Relaxed structures from a DFT study of Cu on Ga's site at the As core of the 90° Shockley partial in GaAs (F-43m)

They can include metastable forms and reference structures, such as a clean host or a free molecule. Learned potentials proposed many of the starting structures, and made any amorphous part.

The defect in the dipole's cell (As288CuGa287, charge -1, net moment 1 μB), relaxed in r2SCAN:
576
Lattice="19.6274 -19.6999 0.0151 21.968 19.6999 -0.0305 0 0 16.0337" pbc="T T T"
Ga 22.714 -15.993 0.009
As 22.619 -13.536 0.007
Ga 17.985 -12.717 0.01
As 10.979 -10.253 0.02
As 17.964 -10.254 0.007
Ga 20.283 -9.435 0.005
As 20.325 -6.976 0.006
As 27.212 -6.979 -0.001
Ga 29.517 -6.172 0.016
Ga 8.598 -6.116 0.016
Ga 15.702 -6.141 0
Ga 22.643 -6.15 0.002
As 36.229 -3.804 -0.011
As 8.506 -3.656 0.016
As 22.77 -3.691 0
As 29.595 -3.719 0.008
Ga 3.809 -2.866 0.013
Ga 18.192 -2.869 0.001
As 18.532 -0.424 0.001
Ga 1.102 0.416 0.017
As 35.414 2.799 -0.015
As 21.144 2.869 -0.005
As 14.358 3.001 -0.008
Ga 30.605 3.624 0.035
Ga 23.479 3.704 -0.008
Ga 37.715 3.692 -0.017
Ga 16.643 3.752 -0.002
As 30.594 6.116 0.033
As 16.711 6.186 0.005
As 23.586 6.161 -0.004
Ga 19.007 6.99 -0.003
Ga 25.919 6.973 -0.001
Ga 32.932 6.952 -0.007
As 12.133 9.415 -0.013
As 19.025 9.435 0.002
As 25.95 9.437 -0.003
Ga 14.429 10.214 0.025
Ga 21.323 10.263 -0.007
Ga 28.275 10.263 0.009
As 21.282 12.718 -0.01
As 28.248 12.729 -0.007
Ga 16.688 13.465 -0.007
Ga 23.584 13.543 -0.013
As 23.474 15.998 -0.023
Ga 18.845 16.798 -0.02
As 3.45 -0.414 0.073
Ga 7.903 0.409 0.059
As 14.402 12.65 0.065
Ga 31.904 -2.922 0.216
Ga 13.89 0.618 0.262
As 32.485 -0.537 0.658
Ga 11.638 0.613 1.307
As 34.736 -0.628 1.754
Ga 12.178 -6.053 1.944
As 12.24 -3.567 1.855
As 28.811 -0.468 1.942
Ga 24.336 0.423 1.927
As 10.966 2.934 1.897
Ga 8.7 7.017 1.946
As 16.967 -16.823 2.004
Ga 19.269 -15.99 2.012
As 19.162 -13.536 2.01
As 26.042 -13.502 1.989
Ga 14.458 -12.754 2.012
Ga 21.466 -12.715 2.008
As 14.463 -10.267 2.008
As 21.437 -10.259 2.006
As 28.306 -10.253 1.989
Ga 30.616 -9.497 2.001
Ga 9.817 -9.392 2.028
Ga 16.795 -9.437 2.013
Ga 23.739 -9.43 2.006
As 30.609 -7.072 2.006
As 16.84 -6.967 2.018
As 23.772 -6.978 2.005
As 9.829 -6.897 2.016
Ga 19.177 -6.153 2.011
Ga 26.079 -6.167 1.999
As 5.025 -3.668 2.025
As 19.308 -3.693 2.016
As 26.177 -3.713 1.995
Ga 35.111 -3.036 2.013
Ga 21.648 -2.858 2
Ga 28.484 -2.918 2.001
Ga 14.682 -2.812 1.98
As 21.976 -0.411 1.984
Ga 17.497 0.416 2.029
Ga 39.262 0.423 1.963
As 4.233 2.875 1.998
As 17.717 2.871 2.003
As 24.64 2.872 1.987
Ga 34.131 3.546 1.992
Ga 20.024 3.698 2.002
Ga 27.019 3.663 1.989
Ga 6.487 3.759 1.96
Ga 13.211 3.822 1.97
As 27.09 6.137 1.999
As 34.094 6.061 1.989
As 13.268 6.24 2.002
As 20.13 6.152 2.002
Ga 29.439 6.948 2.038
Ga 15.575 6.987 2.009
Ga 22.44 6.985 2.001
As 15.58 9.421 2.024
As 22.475 9.443 2
As 29.461 9.438 2.015
Ga 17.873 10.238 2.008
Ga 24.79 10.27 2
As 17.834 12.682 2.007
As 24.762 12.732 1.995
Ga 20.116 13.523 1.996
Ga 27.079 13.57 2
As 20.007 15.975 1.984
Ga 22.283 16.815 1.98
As 21.958 19.272 1.981
Ga 32.894 -6.283 2.111
Ga 7.345 -2.794 2.062
As 15.201 -0.399 2.061
Ga 4.641 0.428 2.062
As 31.694 2.761 2.115
As 32.853 -3.86 2.23
As 7.029 -0.34 2.2
Ga 31.094 0.345 2.428
As 11.752 -0.36 3.641
Ga 11.183 -2.754 3.914
As 38.081 -0.432 3.918
Ga 27.663 0.402 3.893
Ga 35.689 0.399 3.862
Ga 9.856 3.807 3.927
As 9.844 6.237 3.943
As 20.431 -16.824 4.015
Ga 22.721 -15.992 4.019
As 15.669 -13.549 4.012
As 22.613 -13.542 4.013
Ga 17.989 -12.723 4.013
Ga 24.904 -12.718 4.007
As 10.98 -10.266 4.025
As 17.968 -10.262 4.012
As 24.864 -10.273 4.008
Ga 27.16 -9.472 3.998
Ga 13.302 -9.392 4.004
Ga 20.286 -9.441 4.011
As 20.328 -6.983 4.01
As 27.161 -7.04 4.005
As 13.323 -6.9 3.983
Ga 29.472 -6.322 4.009
Ga 22.643 -6.152 4.006
Ga 15.68 -6.112 4.02
Ga 8.673 -6.006 4.026
As 29.463 -3.91 3.998
As 36.241 -3.777 4.034
As 22.766 -3.697 4.002
As 15.779 -3.644 4.03
As 8.697 -3.495 4.03
Ga 3.784 -2.877 4.018
Ga 18.163 -2.85 4.017
Ga 25.084 -2.873 3.995
As 3.444 -0.422 4.016
As 25.355 -0.421 3.971
Ga 1.121 0.421 3.993
Ga 14.053 0.405 4.05
Ga 20.874 0.419 4.019
As 28.154 2.829 4.021
As 35.406 2.846 3.987
As 14.286 2.875 3.959
As 21.156 2.87 4.002
As 7.571 2.999 3.989
Ga 16.583 3.687 4.002
Ga 23.492 3.7 3.994
Ga 37.739 3.688 3.974
As 16.682 6.14 4.012
As 23.598 6.163 4
Ga 32.94 6.935 4.001
Ga 12.136 7.023 4.003
Ga 18.984 6.96 4.005
Ga 25.931 6.984 3.999
As 12.128 9.448 4.009
As 19.014 9.41 4.007
As 25.971 9.457 4
Ga 14.439 10.2 4.037
Ga 21.311 10.249 4.004
Ga 28.302 10.303 4.01
As 21.274 12.704 3.999
As 28.306 12.788 3.999
Ga 16.691 13.478 4.02
Ga 23.574 13.532 3.996
As 23.458 15.986 3.986
Ga 18.851 16.817 3.981
As 18.52 -0.407 4.072
Ga 30.584 3.6 4.115
As 30.595 6.094 4.068
As 14.422 12.625 4.076
Ga 31.677 -3.036 4.239
Ga 8.062 0.611 4.279
As 31.151 -0.637 4.773
Ga 10.311 0.605 5.336
As 28.848 -0.619 5.769
As 34.783 -0.483 5.924
Ga 39.248 0.416 5.927
As 10.94 2.928 5.909
As 16.951 -16.828 6.015
Ga 19.261 -15.999 6.019
As 19.154 -13.542 6.021
As 26.04 -13.501 6.025
Ga 14.501 -12.71 6.018
Ga 21.461 -12.723 6.02
As 21.428 -10.267 6.018
As 28.308 -10.256 6.003
As 14.481 -10.238 6.006
Ga 30.61 -9.476 6.03
Ga 9.818 -9.399 6.029
Ga 16.812 -9.427 6.015
Ga 23.73 -9.441 6.01
As 16.853 -6.965 6.01
As 23.756 -6.993 6.013
As 30.605 -7.049 6.038
As 9.828 -6.904 6.028
Ga 19.187 -6.153 6.013
Ga 26.062 -6.199 6.011
Ga 12.174 -6.056 6.007
As 26.131 -3.755 6.012
As 5.001 -3.696 6.014
As 19.318 -3.697 6.009
As 12.228 -3.565 6.004
Ga 28.432 -3.023 5.988
Ga 21.657 -2.865 6.009
Ga 35.08 -2.946 6.017
Ga 7.309 -2.815 6.014
As 21.987 -0.418 6.015
Ga 4.471 0.423 6.048
Ga 24.311 0.436 5.995
As 4.228 2.882 6.011
As 17.696 2.865 6.011
As 24.624 2.881 6.007
Ga 13.232 3.72 5.972
Ga 20.016 3.685 6.004
Ga 26.986 3.693 5.999
Ga 34.233 3.676 6.034
Ga 6.493 3.76 6.019
As 20.125 6.144 6.008
As 34.15 6.144 6.01
As 13.256 6.167 5.992
As 27.08 6.157 6.012
Ga 8.705 7.008 5.965
Ga 15.556 6.961 6.018
Ga 22.438 6.973 6.003
Ga 29.426 6.967 6.046
As 15.575 9.401 6.038
As 22.471 9.432 6.005
As 29.457 9.449 6.021
Ga 17.871 10.218 6.012
Ga 24.787 10.255 6.003
As 17.842 12.661 6.011
As 24.753 12.716 5.998
Ga 20.118 13.527 6.001
Ga 27.068 13.548 5.996
As 20.009 15.984 5.989
Ga 22.288 16.824 5.99
As 21.978 19.284 5.966
Ga 32.902 -6.286 6.092
Ga 14.641 -2.784 6.056
As 6.758 -0.402 6.096
Ga 17.327 0.421 6.07
As 31.906 2.816 6.149
As 32.867 -3.857 6.173
As 14.931 -0.333 6.196
Ga 32.551 0.428 6.465
As 10.192 -0.389 7.648
Ga 10.819 -2.779 7.914
As 25.504 -0.419 7.94
Ga 27.905 0.413 7.906
Ga 35.923 0.38 7.889
Ga 9.87 3.776 7.928
As 20.424 -16.825 8.027
Ga 22.714 -15.994 8.027
As 15.672 -13.537 8.028
As 22.618 -13.537 8.024
Ga 17.991 -12.714 8.028
Ga 24.9 -12.676 8.017
As 10.98 -10.257 8.038
As 17.965 -10.252 8.025
As 24.877 -10.233 8.017
Ga 13.311 -9.421 8.015
Ga 20.285 -9.435 8.023
Ga 27.182 -9.431 8.007
As 20.324 -6.975 8.023
As 27.204 -6.986 8.017
As 13.354 -6.944 7.991
Ga 22.643 -6.151 8.02
Ga 29.51 -6.191 8.037
Ga 8.597 -6.118 8.032
Ga 15.702 -6.142 8.017
As 36.229 -3.798 8.005
As 8.505 -3.658 8.033
As 15.831 -3.684 8.012
As 22.767 -3.692 8.018
As 29.567 -3.737 8.033
Ga 3.811 -2.865 8.03
Ga 18.192 -2.87 8.018
Ga 25.089 -2.861 8.012
As 18.532 -0.425 8.016
As 38.227 -0.44 7.965
Ga 1.106 0.418 8.034
Ga 20.856 0.42 8
As 35.436 2.818 8.025
As 7.625 2.885 8
As 21.144 2.869 8.012
As 28.188 2.856 7.983
As 14.357 3.001 8.009
Ga 23.478 3.704 8.009
Ga 37.744 3.701 8.007
Ga 16.642 3.752 8.016
As 30.6 6.102 8.046
As 9.838 6.209 7.964
As 16.711 6.186 8.023
As 23.585 6.161 8.013
Ga 32.939 6.947 8.02
Ga 12.137 6.985 7.994
Ga 19.007 6.988 8.014
Ga 25.917 6.973 8.017
As 12.133 9.415 8.005
As 19.026 9.432 8.018
As 25.949 9.437 8.013
Ga 14.431 10.208 8.043
Ga 21.323 10.262 8.01
Ga 28.275 10.262 8.024
As 21.284 12.717 8.006
As 28.247 12.729 8.009
Ga 16.689 13.463 8.007
Ga 23.585 13.542 8.003
As 23.476 15.998 7.994
Ga 18.848 16.796 7.996
As 3.453 -0.413 8.089
Ga 7.902 0.409 8.078
Ga 30.598 3.61 8.111
As 14.405 12.644 8.086
Ga 31.883 -3.01 8.238
Ga 13.89 0.618 8.28
As 32.428 -0.621 8.749
Ga 11.639 0.613 9.324
As 34.722 -0.62 9.77
As 12.24 -3.568 9.871
As 10.967 2.933 9.914
As 16.97 -16.822 10.034
Ga 19.272 -15.989 10.034
As 19.162 -13.535 10.03
As 26.042 -13.502 10.006
Ga 14.459 -12.755 10.036
Ga 21.467 -12.714 10.027
As 14.462 -10.267 10.027
As 21.436 -10.259 10.024
As 28.306 -10.253 10.007
Ga 30.616 -9.498 10.02
Ga 9.817 -9.392 10.046
Ga 16.795 -9.437 10.032
Ga 23.739 -9.43 10.024
As 30.608 -7.073 10.028
As 16.839 -6.967 10.036
As 23.771 -6.979 10.023
As 9.829 -6.897 10.032
Ga 19.177 -6.154 10.029
Ga 26.077 -6.168 10.019
Ga 12.178 -6.053 9.961
As 5.025 -3.669 10.042
As 19.307 -3.693 10.034
As 26.174 -3.714 10.016
Ga 35.103 -3.039 10.025
Ga 21.646 -2.859 10.02
Ga 28.481 -2.922 10.04
Ga 14.683 -2.812 9.997
As 28.8 -0.472 9.967
As 21.971 -0.411 10
Ga 17.499 0.415 10.046
Ga 24.329 0.425 9.951
Ga 39.269 0.425 9.99
As 4.233 2.875 10.016
As 17.717 2.87 10.02
As 24.639 2.872 10.002
Ga 34.134 3.547 10.038
Ga 20.023 3.697 10.019
Ga 27.018 3.665 10.019
Ga 6.486 3.759 9.978
Ga 13.211 3.822 9.987
As 27.09 6.139 10.014
As 34.095 6.06 10.017
As 13.269 6.24 10.02
As 20.13 6.152 10.019
Ga 8.701 7.016 9.964
Ga 15.575 6.987 10.028
Ga 22.44 6.984 10.018
As 15.581 9.421 10.044
As 22.474 9.443 10.017
As 29.461 9.437 10.026
Ga 17.873 10.237 10.023
Ga 24.79 10.269 10.017
As 17.835 12.681 10.021
As 24.762 12.731 10.011
Ga 20.117 13.522 10.011
Ga 27.079 13.569 10.016
As 20.008 15.973 9.999
Ga 22.285 16.814 9.996
As 21.963 19.271 9.998
Ga 32.895 -6.291 10.134
Ga 7.345 -2.794 10.079
As 15.204 -0.399 10.077
Ga 4.642 0.428 10.08
Ga 29.439 6.947 10.055
As 7.028 -0.34 10.219
As 31.695 2.762 10.164
As 32.851 -3.868 10.267
Ga 31.053 0.363 10.53
As 11.755 -0.36 11.657
Ga 11.185 -2.753 11.93
As 38.078 -0.438 11.93
Ga 27.661 0.405 11.928
Ga 9.855 3.806 11.944
As 20.432 -16.824 12.035
Ga 22.721 -15.992 12.037
As 15.663 -13.555 12.034
As 22.614 -13.541 12.031
Ga 17.983 -12.726 12.032
Ga 24.905 -12.716 12.025
As 10.98 -10.263 12.042
As 17.966 -10.264 12.03
As 24.866 -10.27 12.025
Ga 27.162 -9.466 12.016
Ga 13.301 -9.392 12.023
Ga 20.284 -9.443 12.029
As 20.327 -6.984 12.027
As 27.167 -7.033 12.023
As 13.324 -6.899 12
Ga 29.477 -6.306 12.031
Ga 22.642 -6.152 12.025
Ga 15.68 -6.112 12.037
Ga 8.673 -6.004 12.043
As 29.488 -3.894 12.024
As 36.241 -3.781 12.044
As 22.765 -3.697 12.021
As 15.779 -3.643 12.047
As 8.698 -3.494 12.046
Ga 3.784 -2.878 12.035
Ga 18.162 -2.85 12.035
Ga 25.084 -2.871 12.018
As 3.444 -0.422 12.033
As 25.354 -0.419 11.988
Ga 1.122 0.421 12.012
Ga 20.874 0.419 12.039
Ga 35.67 0.374 11.955
As 28.161 2.834 12.037
As 35.389 2.828 12.029
As 14.286 2.875 11.975
As 21.156 2.87 12.019
As 7.57 2.999 12.006
Ga 16.584 3.687 12.019
Ga 23.492 3.699 12.012
Ga 37.718 3.68 12.001
As 16.682 6.14 12.029
As 9.844 6.237 11.961
As 23.599 6.163 12.016
Ga 32.934 6.937 12.031
Ga 12.136 7.023 12.021
Ga 18.984 6.96 12.022
Ga 25.933 6.984 12.018
As 12.128 9.448 12.027
As 19.013 9.411 12.023
As 25.972 9.457 12.016
Ga 21.311 10.249 12.021
Ga 28.302 10.302 12.024
As 21.273 12.704 12.016
As 28.306 12.788 12.014
Ga 16.69 13.48 12.031
Ga 23.573 13.531 12.012
As 23.457 15.986 12.003
Ga 18.85 16.815 11.996
As 18.521 -0.407 12.09
Ga 14.056 0.404 12.065
As 30.589 6.106 12.079
Ga 14.439 10.204 12.056
As 14.42 12.629 12.1
Ga 30.6 3.616 12.193
Ga 31.684 -2.951 12.262
Ga 8.063 0.611 12.297
As 31.266 -0.554 12.852
Ga 10.309 0.605 13.346
As 28.888 -0.607 13.769
As 34.689 -0.519 13.949
Ga 39.241 0.408 13.945
As 10.941 2.926 13.925
As 16.945 -16.834 14.034
Ga 19.253 -16.002 14.037
As 19.152 -13.544 14.038
As 26.041 -13.499 14.042
Ga 14.482 -12.719 14.036
Ga 21.459 -12.723 14.037
As 21.429 -10.267 14.035
As 28.31 -10.253 14.02
As 14.477 -10.243 14.023
Ga 30.611 -9.47 14.047
Ga 9.818 -9.395 14.046
Ga 16.807 -9.43 14.032
Ga 23.731 -9.439 14.028
As 16.852 -6.967 14.027
As 23.759 -6.991 14.03
As 9.828 -6.901 14.044
Ga 19.186 -6.154 14.03
Ga 26.065 -6.192 14.029
Ga 12.174 -6.054 14.024
As 5 -3.697 14.031
As 19.317 -3.697 14.026
As 26.142 -3.749 14.028
As 12.229 -3.564 14.02
Ga 28.443 -2.998 14.005
Ga 21.656 -2.864 14.027
Ga 35.1 -2.923 14.03
Ga 7.308 -2.814 14.03
As 21.99 -0.418 14.034
Ga 24.315 0.433 14.017
As 4.229 2.882 14.029
As 17.697 2.865 14.028
As 24.623 2.88 14.023
Ga 13.232 3.72 13.988
Ga 20.017 3.686 14.021
Ga 26.987 3.69 14.016
Ga 6.493 3.762 14.035
As 20.126 6.145 14.025
As 34.136 6.123 14.028
As 13.256 6.167 14.009
As 27.082 6.157 14.028
Ga 8.706 7.01 13.982
Ga 15.556 6.963 14.035
Ga 22.439 6.974 14.02
As 22.472 9.433 14.023
As 29.455 9.455 14.037
Ga 17.87 10.222 14.028
Ga 24.787 10.256 14.021
As 17.839 12.664 14.027
As 24.753 12.716 14.015
Ga 20.116 13.527 14.018
Ga 27.068 13.547 14.013
As 20.006 15.982 14.006
Ga 22.285 16.824 14.006
As 21.975 19.283 13.981
As 30.609 -7.043 14.055
Ga 32.899 -6.254 14.11
Ga 14.641 -2.784 14.073
As 6.755 -0.401 14.111
Ga 4.47 0.421 14.067
Ga 17.328 0.421 14.087
Ga 34.134 3.631 14.054
Ga 29.427 6.975 14.063
As 15.574 9.403 14.055
As 32.873 -3.83 14.187
As 14.932 -0.333 14.212
As 31.839 2.723 14.158
Cu 32.589 0.467 14.506
As 10.194 -0.387 15.661
Ga 10.82 -2.778 15.93
Ga 27.933 0.41 15.888
Ga 35.892 0.351 15.863
Ga 9.87 3.777 15.944
As 20.424 -16.826 16.042
As 15.667 -13.543 16.041
Ga 24.901 -12.673 16.034
As 24.88 -10.231 16.033
Ga 13.31 -9.419 16.031
Ga 27.185 -9.425 16.023
As 13.354 -6.942 16.007
As 15.831 -3.683 16.03
Ga 25.093 -2.856 16.024
As 25.521 -0.417 15.958
As 38.216 -0.444 15.978
Ga 20.858 0.421 16.018
As 7.625 2.886 16.016
As 28.191 2.857 15.998
As 9.838 6.209 15.98
Ga 12.137 6.986 16.01
